Relaxed surfaces of RhTlMg7Sn15O40 (P1)

Miller indices refer to the conventional cell with roughly a = 10.3 Å, b = 7.9 Å, c = 10.3 Å, alpha = 90.0°, beta = 90.2°, gamma = 90.0°. A slab's termination, or an adsorbate's site, needn't be the most stable one. Unless it was free, the lattice is the bulk crystal's, which may come from another functional.

A (1-20) slab (21 Mg, 120 O, 3 Rh, 45 Sn and 3 Tl atoms), relaxed in r2SCAN with the first 64 atoms held:
192
Lattice="10.2748 0 0 -0.1111 22.1414 0 0 0 24.1109" pbc="T T F"
O 0.667 4.371 10.896
O 4.397 4.366 10.905
O 0.62 9.897 10.908
O 4.415 9.881 10.916
O 0.556 15.465 10.908
O 4.469 15.501 10.902
O 0.562 20.997 10.888
O 4.366 20.988 10.888
O 7.67 14.606 11.129
O 7.667 9.11 11.187
O 7.61 20.213 11.209
O 7.704 3.525 11.313
Mg 2.506 14.314 11.321
Mg 2.485 19.845 11.302
Mg 2.565 3.231 11.373
Mg 2.546 8.758 11.369
Sn 5.779 8.26 11.539
Sn 9.546 8.255 11.538
Sn 9.545 13.77 11.514
Rh 5.654 13.855 11.49
Sn 5.69 19.401 11.494
Sn 9.516 19.393 11.502
Sn 5.753 2.68 11.59
Sn 9.625 2.704 11.569
O 1.133 12.988 11.819
O 3.882 13.04 11.802
O 1.096 18.542 11.81
O 3.855 18.512 11.789
O 1.195 1.908 11.872
O 3.905 1.877 11.885
O 3.931 7.441 11.875
O 1.14 7.464 11.856
O 6.295 0.885 12.244
O 9.116 0.899 12.235
O 6.301 6.445 12.195
O 9.068 6.432 12.211
O 9.066 11.973 12.213
O 6.251 12.051 12.159
O 9.079 17.583 12.242
O 6.161 17.633 12.302
Sn 0.707 0.093 12.547
Sn 4.447 5.627 12.546
Sn 0.667 5.65 12.531
Sn 0.655 11.179 12.513
Sn 4.429 11.247 12.482
Sn 0.658 16.736 12.526
Sn 4.331 16.718 12.541
Sn 4.439 0.078 12.554
Mg 7.659 5.13 12.747
Mg 7.62 10.732 12.678
Tl 7.592 16.127 12.714
Mg 7.599 21.751 12.731
O 2.538 10.353 12.846
O 2.484 15.833 12.845
O 2.541 4.8 12.888
O 2.458 21.349 12.867
O 5.791 9.569 13.14
O 5.715 3.969 13.153
O 9.658 3.992 13.153
O 9.578 9.536 13.153
O 5.624 15.01 13.223
O 9.631 15.025 13.188
O 5.666 20.596 13.165
O 9.542 20.601 13.162
O 0.612 8.355 7.236
O 4.423 8.351 7.234
O 0.576 13.84 7.233
O 4.423 13.823 7.24
O 4.38 19.326 7.249
O 0.532 19.35 7.238
O 0.619 2.797 7.253
O 4.439 2.78 7.313
O 7.611 18.606 7.548
O 7.728 1.939 7.566
O 7.665 7.572 7.551
O 7.638 13.086 7.579
Mg 2.592 1.801 7.77
Mg 2.521 7.355 7.755
Mg 2.512 12.864 7.775
Mg 2.491 18.356 7.775
O 1.2 0.353 7.941
Sn 9.638 1.293 7.909
Sn 5.721 6.929 7.896
Sn 9.595 6.923 7.896
Sn 5.722 12.379 7.939
Sn 9.551 12.392 7.909
Sn 5.708 17.897 7.919
Sn 9.513 17.906 7.924
Rh 5.673 1.24 8.016
O 1.151 5.942 8.013
O 3.891 5.953 8.057
O 3.872 11.445 8.074
O 1.13 11.467 8.061
O 1.096 16.983 8.062
O 3.872 16.951 8.08
O 3.906 0.422 8.253
O 6.184 21.554 8.381
O 6.2 5.103 8.513
O 9.143 5.076 8.522
O 6.245 10.522 8.46
O 9.056 10.542 8.489
O 6.246 16.053 8.464
O 9.021 16.052 8.488
O 9.023 21.598 8.522
Sn 0.704 4.146 8.791
Sn 4.366 4.14 8.782
Sn 0.638 9.692 8.806
Sn 4.395 9.681 8.812
Sn 0.602 15.195 8.782
Sn 4.41 15.168 8.805
Sn 0.588 20.729 8.751
Sn 4.364 20.723 8.762
Tl 7.656 3.611 8.948
Mg 7.655 9.261 9.043
Mg 7.615 14.74 9.029
Mg 7.597 20.316 8.989
O 2.512 3.297 9.235
O 2.515 8.837 9.21
O 2.491 14.382 9.21
O 2.465 19.902 9.178
O 5.709 2.513 9.509
O 5.785 8.118 9.514
O 9.543 8.112 9.515
O 5.713 13.588 9.527
O 9.542 13.616 9.505
O 5.762 19.148 9.507
O 9.467 19.156 9.509
O 9.698 2.5 9.558
O 0.66 11.356 14.535
O 4.377 11.357 14.532
O 0.735 0.277 14.56
O 4.417 0.272 14.565
O 0.65 5.824 14.562
O 4.501 5.885 14.553
O 0.649 16.876 14.554
O 4.302 16.879 14.563
O 7.701 5.048 14.848
O 7.617 21.678 14.85
O 7.655 10.589 14.876
Mg 2.551 4.665 15.002
Mg 2.535 10.21 14.962
O 7.642 16.086 15.001
Mg 2.499 15.74 15.061
Mg 2.482 21.3 15.057
Sn 9.577 4.212 15.244
Rh 5.707 4.306 15.227
Sn 5.743 9.798 15.239
Sn 9.562 9.799 15.242
Sn 5.69 15.29 15.329
Sn 9.572 15.303 15.33
Sn 5.717 20.873 15.281
Sn 9.505 20.86 15.278
O 1.136 8.905 15.509
O 3.916 8.874 15.47
O 1.161 3.38 15.568
O 3.96 3.452 15.554
O 1.126 14.435 15.636
O 1.085 19.992 15.595
O 3.874 19.999 15.624
O 3.863 14.426 15.658
O 6.313 2.553 15.949
O 9.103 2.452 16.028
O 9.041 13.509 16.017
O 6.234 19.071 15.988
O 9.007 19.056 15.986
Sn 0.684 1.521 16.15
Sn 4.513 1.598 16.109
Sn 0.669 7.072 16.128
O 9.109 8.032 16.128
Sn 0.618 12.57 16.146
O 6.241 13.521 16.071
Sn 0.592 18.142 16.138
Sn 4.383 18.143 16.138
Mg 7.67 1.114 16.241
Sn 4.407 7.056 16.155
O 6.199 8.074 16.236
Sn 4.402 12.565 16.153
Mg 7.64 12.121 16.293
Mg 7.618 17.684 16.323
O 2.599 0.87 16.505
O 2.534 6.351 16.528
O 2.508 11.848 16.513
O 2.486 17.435 16.53
Tl 7.639 6.447 16.622
O 5.835 0.128 16.776
O 9.661 0.07 16.815
O 5.707 11.117 16.806
O 9.595 11.122 16.807
O 5.678 16.694 16.822
O 9.591 16.689 16.838
O 5.636 5.474 16.93
O 9.718 5.554 16.886

A (120) slab (21 Mg, 120 O, 3 Rh, 45 Sn and 3 Tl atoms), relaxed in r2SCAN with the first 64 atoms held:
192
Lattice="10.2748 0 0 -0.1011 22.1174 0 0 0 24.1063" pbc="T T F"
O 5.724 5.288 10.915
O 9.6 5.293 10.916
O 5.629 10.741 10.924
O 9.636 10.774 10.908
O 5.743 16.396 10.925
O 9.53 16.362 10.913
O 5.614 21.869 10.892
O 9.557 21.885 10.907
O 2.541 0.546 11.248
O 2.516 6.048 11.195
O 2.489 11.606 11.192
O 2.49 17.176 11.229
Tl 7.597 11.912 11.291
Mg 7.659 0.887 11.364
Mg 7.657 6.437 11.362
Mg 7.572 17.57 11.357
Sn 4.447 1.39 11.546
Sn 0.654 6.92 11.548
Sn 4.386 6.905 11.542
Sn 0.607 18.013 11.532
Sn 0.667 1.418 11.55
Sn 0.663 12.491 11.556
Sn 4.336 12.468 11.556
Sn 4.381 18.085 11.554
O 6.301 2.234 11.83
O 9.068 2.214 11.833
O 6.242 7.713 11.85
O 9.018 18.805 11.838
O 6.203 18.899 11.85
O 9.063 7.729 11.853
O 9.084 13.312 11.91
O 6.166 13.309 11.988
O 3.852 8.691 12.244
O 1.101 14.315 12.227
O 3.86 14.306 12.192
O 1.085 19.824 12.221
O 3.834 19.874 12.244
O 1.14 3.22 12.256
O 3.931 3.189 12.256
O 1.142 8.723 12.254
Sn 9.546 4.021 12.547
Sn 9.497 20.61 12.516
Sn 5.779 4.024 12.551
Sn 5.7 9.486 12.56
Sn 9.572 9.518 12.56
Sn 5.695 15.165 12.565
Sn 9.521 15.154 12.565
Rh 5.606 20.689 12.554
Mg 2.49 15.624 12.718
Mg 2.458 21.144 12.735
Mg 2.546 4.509 12.757
Mg 2.512 10.042 12.766
O 7.622 21.489 12.787
O 7.667 4.892 12.856
O 7.651 10.3 12.917
O 7.615 15.96 12.894
O 0.609 0.159 13.195
O 4.522 0.191 13.214
O 4.415 5.647 13.169
O 0.62 5.664 13.173
O 0.614 11.209 13.171
O 4.344 11.2 13.174
O 0.567 16.759 13.178
O 4.371 16.751 13.172
O 5.62 1.3 7.222
O 9.755 1.302 7.207
O 5.645 12.361 7.187
O 9.593 12.438 7.207
Tl 7.679 2.253 7.337
O 9.626 6.904 7.258
O 5.767 6.96 7.296
O 5.679 17.921 7.255
O 9.532 17.933 7.255
O 2.546 2.119 7.503
O 2.462 18.674 7.523
O 2.541 7.682 7.583
O 2.476 13.17 7.613
Mg 7.606 13.392 7.716
Mg 7.612 7.954 7.816
Mg 7.596 18.923 7.767
O 6.213 3.81 7.95
O 9.143 3.8 7.942
Sn 0.632 8.364 7.927
Sn 4.443 8.434 7.941
Sn 0.576 13.884 7.936
Sn 4.403 13.852 7.908
Sn 0.567 19.372 7.913
Sn 4.362 19.361 7.906
Sn 0.703 2.841 7.95
Sn 4.388 2.84 7.957
O 6.244 14.808 8.004
O 6.197 20.332 7.986
O 8.992 20.324 8.035
O 9.048 9.277 8.066
O 6.246 9.4 8.056
O 8.992 14.795 8.087
O 3.915 4.686 8.542
O 1.121 10.227 8.455
O 3.896 10.297 8.459
O 1.077 15.732 8.496
O 3.886 15.692 8.524
O 1.07 21.22 8.51
O 3.83 21.204 8.492
O 1.157 4.678 8.566
Sn 9.541 11.078 8.743
Sn 5.753 5.593 8.808
Sn 9.582 5.581 8.811
Rh 5.64 11.135 8.781
Sn 5.723 16.572 8.805
Sn 9.496 16.586 8.809
Sn 5.664 22.059 8.829
Sn 9.51 22.081 8.82
Mg 2.5 11.531 9.028
Mg 2.559 0.38 9.087
Mg 2.537 6.02 9.058
O 7.647 11.908 9.09
Mg 2.491 16.996 9.069
O 7.694 0.736 9.195
O 7.672 6.357 9.215
O 7.609 17.425 9.203
O 0.706 1.571 9.516
O 4.37 1.57 9.516
O 0.674 7.133 9.531
O 4.38 7.14 9.525
O 0.585 12.649 9.538
O 4.319 18.149 9.516
O 0.619 18.158 9.518
O 4.463 12.693 9.553
O 5.609 20.372 14.534
O 9.551 20.4 14.548
O 5.824 3.866 14.568
O 9.516 3.867 14.564
O 5.743 9.419 14.609
O 9.587 9.38 14.553
O 5.726 14.944 14.57
O 9.489 14.933 14.567
O 2.524 4.644 14.885
O 2.467 10.148 14.874
O 2.465 15.652 14.876
O 2.439 21.189 14.877
Mg 7.654 5.06 15.028
Tl 7.544 21.583 14.995
Mg 7.594 10.483 15.136
Mg 7.603 16.058 15.06
Sn 0.64 5.496 15.283
Sn 4.421 5.492 15.271
Sn 0.597 10.952 15.295
Sn 4.373 10.956 15.301
Sn 0.583 16.47 15.303
Sn 4.346 16.463 15.3
Sn 0.599 22.045 15.303
Sn 4.294 22.027 15.297
O 9.065 6.323 15.544
O 6.255 6.299 15.647
O 9.01 11.828 15.561
O 6.227 11.867 15.555
O 6.191 17.341 15.623
O 9.007 17.358 15.587
O 9.142 0.809 15.696
O 6.201 0.783 15.842
O 3.882 7.325 15.798
O 3.894 1.732 15.949
O 1.16 1.726 16.031
O 1.084 12.751 16.019
O 3.858 12.754 16.013
O 1.119 7.239 16.103
Rh 5.676 8.139 16.089
Sn 9.511 13.665 16.147
O 3.811 18.235 16.05
O 1.088 18.25 16.067
Sn 5.728 2.705 16.2
Sn 9.592 2.707 16.193
Sn 9.514 8.181 16.188
Sn 5.702 13.681 16.154
Sn 5.636 19.171 16.154
Sn 9.534 19.182 16.17
Mg 2.53 3.146 16.293
Mg 2.517 8.656 16.307
Mg 2.469 14.127 16.317
Mg 2.455 19.658 16.319
O 7.646 8.898 16.438
O 7.664 3.335 16.547
O 7.613 14.399 16.504
O 7.588 19.834 16.557
O 0.616 4.125 16.835
O 4.414 4.115 16.835
O 4.427 9.606 16.794
O 0.534 15.124 16.839
O 4.395 15.124 16.844
O 4.35 20.645 16.828
O 0.53 20.665 16.831
O 0.561 9.63 16.855

A (010) slab (14 Mg, 80 O, 2 Rh, 30 Sn and 2 Tl atoms), relaxed in r2SCAN with the first 64 atoms held:
128
Lattice="10.2748 0 0 -0.053 10.3355 0 0 0 28.3479" pbc="T T F"
O 1.186 0.558 11.138
O 3.935 0.613 11.141
Sn 9.598 1.398 11.132
Rh 5.707 1.485 11.14
Mg 2.559 1.974 11.146
O 7.723 2.315 11.071
Mg 7.62 8.48 11.136
Sn 0.655 8.956 11.141
Sn 4.429 9.03 11.136
O 9.066 9.804 11.144
O 6.251 9.897 11.122
O 0.609 3.197 11.171
O 4.522 3.233 11.178
O 5.791 7.228 11.152
O 9.578 7.193 11.153
O 2.538 8.065 11.157
O 9.684 1.972 13.144
O 2.537 2.85 13.112
Tl 7.645 3.171 13.095
Sn 0.711 3.807 13.136
Sn 4.384 3.785 13.144
O 1.149 5.75 13.111
O 3.908 5.729 13.081
Sn 5.744 6.664 13.123
Sn 9.569 6.655 13.128
Mg 2.538 7.148 13.103
O 7.663 7.525 13.146
O 0.615 8.372 13.127
O 4.419 8.363 13.123
O 5.677 1.946 13.171
O 6.214 4.725 13.247
O 9.132 4.699 13.173
O 1.19 0.537 15.134
O 3.9 0.503 15.136
Sn 5.748 1.359 15.147
Sn 9.62 1.388 15.136
Mg 2.56 1.951 15.141
O 0.662 3.186 15.102
O 4.392 3.178 15.109
O 5.719 7.185 15.11
O 9.595 7.191 15.11
O 2.511 7.995 15.101
Mg 7.652 8.419 15.117
Sn 0.649 8.936 15.118
Sn 4.381 8.92 15.119
O 6.237 9.784 15.117
O 9.058 9.801 15.114
O 7.699 2.246 15.19
O 5.71 2.006 17.067
O 9.653 2.026 17.075
O 2.536 2.876 17.115
Mg 7.654 3.235 17.102
Sn 0.662 3.798 17.086
Sn 4.442 3.77 17.092
O 9.063 4.642 17.066
O 6.296 4.66 17.055
O 1.135 5.733 17.102
O 3.926 5.704 17.112
Sn 5.774 6.589 17.09
Sn 9.541 6.585 17.087
Mg 2.541 7.116 17.109
O 7.662 7.509 17.065
O 0.615 8.343 17.085
O 4.41 8.326 17.087
O 1.169 0.475 7.005
O 6.243 9.853 6.956
O 3.931 0.451 7.101
O 9.037 9.867 7.084
O 7.687 2.222 7.224
O 0.665 3.011 7.192
O 4.454 2.996 7.189
O 5.761 7.326 7.207
O 9.564 7.335 7.195
O 2.514 8.084 7.176
Sn 5.774 1.422 7.29
Sn 9.603 1.455 7.266
Mg 2.558 1.899 7.348
Mg 7.646 8.443 7.327
Sn 0.617 8.89 7.269
Sn 4.413 8.87 7.266
Sn 4.462 3.743 9.128
Sn 0.655 3.773 9.121
O 6.304 4.648 9.136
O 9.07 4.639 9.133
Sn 5.777 6.586 9.135
Sn 9.554 6.589 9.127
O 5.76 1.95 9.22
O 9.605 1.986 9.203
O 2.548 2.852 9.216
Mg 7.672 3.228 9.169
O 1.14 5.717 9.155
O 3.936 5.689 9.16
Mg 2.545 7.101 9.203
O 7.667 7.522 9.193
O 0.668 8.365 9.209
O 4.38 8.354 9.214
Mg 2.535 1.957 19.028
O 7.684 2.366 19.036
O 0.63 3.232 19.045
O 5.854 7.203 19.03
O 9.509 7.164 19.031
O 2.529 8.094 19.027
Mg 7.61 8.484 19.012
O 1.148 0.576 19.091
O 3.941 0.628 19.084
Sn 9.558 1.431 19.088
Rh 5.706 1.524 19.108
O 4.548 3.254 19.057
Sn 0.624 8.962 19.092
Sn 4.436 9.029 19.106
O 9.041 9.821 19.088
O 6.248 9.918 19.101
Mg 2.533 7.131 20.825
O 3.893 5.664 20.873
Sn 4.396 3.736 20.988
Sn 0.668 3.768 20.974
Sn 5.724 6.662 20.966
Sn 9.568 6.679 20.978
O 0.622 8.227 21.032
O 4.406 8.211 21.045
O 5.639 2.008 21.105
O 9.703 2.113 21.101
O 2.531 2.938 21.066
O 1.151 5.696 21.108
O 7.649 7.388 21.08
Tl 7.627 3.078 21.213
O 9.126 4.735 21.408
O 6.125 4.742 21.612

A (001) slab (14 Mg, 80 O, 2 Rh, 30 Sn and 2 Tl atoms), relaxed in r2SCAN with the first 64 atoms held:
128
Lattice="7.9007 0 0 -0.0168 10.3356 0 0 0 33.6103" pbc="T T F"
O 7.886 2.349 12.392
O 3.929 2.425 12.366
Mg 1.93 3.27 12.389
Mg 5.936 3.308 12.394
O 5.936 7.548 12.367
O 1.932 7.567 12.366
Mg 7.866 8.44 12.382
Mg 3.959 8.47 12.385
O 3.952 9.925 13.718
O 1.905 4.696 13.751
O 5.936 4.727 13.772
O 7.857 9.809 13.751
Sn 3.948 1.51 14.241
Sn 1.964 6.642 14.217
O 3.928 7.252 14.223
Sn 7.866 1.394 14.287
O 1.951 2.064 14.276
O 5.915 2.108 14.269
Sn 5.912 6.664 14.277
O -0.002 7.192 14.351
O 5.883 8.435 15.536
O 1.988 8.488 15.501
Rh 7.857 8.945 15.527
O 7.878 3.203 15.64
O 3.935 3.252 15.571
Sn 1.947 3.77 15.591
Sn 5.914 3.851 15.624
Sn 3.963 9.078 15.57
O 7.852 0.537 16.114
O 3.946 0.656 16.102
O 2.068 5.712 16.052
O 5.876 5.783 16.136
Mg 3.943 2.028 17.51
Mg 7.863 1.961 17.476
O 1.971 2.919 17.515
O 5.889 2.941 17.517
Mg 5.919 7.215 17.487
Tl 1.912 7.272 17.475
O 7.788 8.125 17.547
O 4.006 8.201 17.525
O 7.872 0.643 18.928
O 3.941 0.654 18.923
O 5.885 5.816 18.903
O 1.992 5.752 18.97
O 3.933 3.266 19.446
O 7.876 3.257 19.427
Sn 1.949 3.799 19.417
Sn 5.909 3.875 19.391
Sn 3.949 9.069 19.442
Sn 7.846 9.053 19.417
O 5.889 8.434 19.479
O 1.958 8.482 19.508
O 1.95 2.088 20.746
O 5.909 2.123 20.749
O 7.887 7.261 20.713
Sn 3.943 1.528 20.785
Sn 7.866 1.501 20.788
Sn 1.952 6.654 20.819
Sn 5.902 6.669 20.772
O 3.918 7.278 20.768
O 1.931 4.713 21.267
O 5.921 4.737 21.255
O 3.945 9.93 21.282
O 7.849 9.902 21.276
Tl 1.958 7.214 6.889
O 4.079 8.084 7.333
O 7.734 8.077 7.333
O 1.96 2.769 7.402
O 5.912 2.781 7.396
Mg 3.937 2.189 7.511
Mg 7.886 2.181 7.514
Mg 5.905 7.349 7.508
O 3.932 0.596 8.608
O 7.893 0.584 8.612
O 1.972 5.719 8.604
O 5.898 5.746 8.587
Sn 5.912 3.814 9.142
Sn -0.004 8.983 9.142
Sn 3.917 8.996 9.138
Sn 1.959 3.789 9.158
O 1.96 8.411 9.239
O 3.94 3.245 9.276
O 7.882 3.239 9.276
O 5.903 8.415 9.295
Sn 7.881 1.436 10.523
Sn 3.94 1.453 10.522
O 1.958 2.031 10.53
O 5.913 2.033 10.532
Sn 1.959 6.63 10.477
Sn 5.907 6.619 10.505
O 3.932 7.206 10.517
O 7.885 7.196 10.478
O 1.948 4.7 10.991
O 5.923 4.693 10.984
O -0.014 9.847 10.998
O 3.923 9.861 10.987
Mg 1.95 3.326 22.64
Mg 5.909 3.341 22.622
O 5.899 7.605 22.639
Mg 3.931 8.502 22.621
Mg 7.869 8.454 22.641
O 7.881 2.397 22.687
O 3.929 2.462 22.67
O 1.952 7.61 22.656
O 1.943 4.831 23.932
O 5.915 4.829 23.926
O 3.915 10.032 23.896
O 7.872 9.935 23.981
O 3.925 7.329 24.545
O 7.875 7.277 24.506
Sn 7.88 1.531 24.642
Sn 3.932 1.569 24.613
O 1.949 2.173 24.578
O 5.913 2.173 24.578
Sn 1.937 6.734 24.614
Sn 5.912 6.733 24.598
Sn 1.951 3.954 25.728
Sn 5.91 3.956 25.723
O 1.931 8.554 25.7
O 5.918 8.557 25.686
Rh 7.873 9.037 25.665
Sn 3.924 9.126 25.677
O 3.93 3.334 25.829
O 7.881 3.285 25.885
O 7.886 0.431 26.382
O 3.938 0.597 26.412
O 1.958 5.767 26.428
O 5.896 5.772 26.417
